Relaxed structures from a DFT study of the gas-phase oxidative addition Ru(CO)4 + H2 → RuH2(CO)4

They can include metastable forms and fragments. Learned potentials proposed many of the starting structures.

A free molecule (4 C, 2 H, 4 O and 1 Ru atoms, singlet), relaxed in ωB97X-D3(BJ):
11
pbc="F F F"
Ru 0.103 0.126 -0.086
C 0.528 -1.027 1.459
O 0.816 -1.672 2.35
C 0.958 -0.971 -1.438
O 1.5 -1.539 -2.259
C -0.352 1.716 0.929
O -0.562 2.692 1.469
C -1.747 -0.47 -0.434
O -2.814 -0.783 -0.669
H -0.03 1.163 -1.337
H 1.599 0.764 0.017

An intermediate (4 C, 2 H, 4 O and 1 Ru atoms, singlet), relaxed in ωB97X-D3(BJ):
11
pbc="F F F"
Ru 0.045 0.115 -0.034
C 0.406 -0.598 1.721
O 0.58 -1.086 2.741
C 1.681 -0.702 -0.717
O 2.638 -1.167 -1.12
C -1.008 -0.929 -1.268
O -1.638 -1.602 -1.944
C -1.571 0.981 0.635
O -2.509 1.494 1.022
H 0.873 1.79 -0.127
H 0.503 1.704 -0.909

The products' complex (4 C, 2 H, 4 O and 1 Ru atoms, singlet), relaxed in ωB97X-V:
11
pbc="F F F"
Ru 0.064 0.162 -0.048
C 0.257 -0.829 1.651
O 0.394 -1.363 2.645
C 1.78 -0.336 -0.809
O 2.798 -0.537 -1.271
C -1.032 -1.135 -1.06
O -1.662 -1.851 -1.68
C -1.394 1.314 0.515
O -2.199 2.058 0.813
H 0.957 1.368 0.59
H 0.037 1.149 -1.346
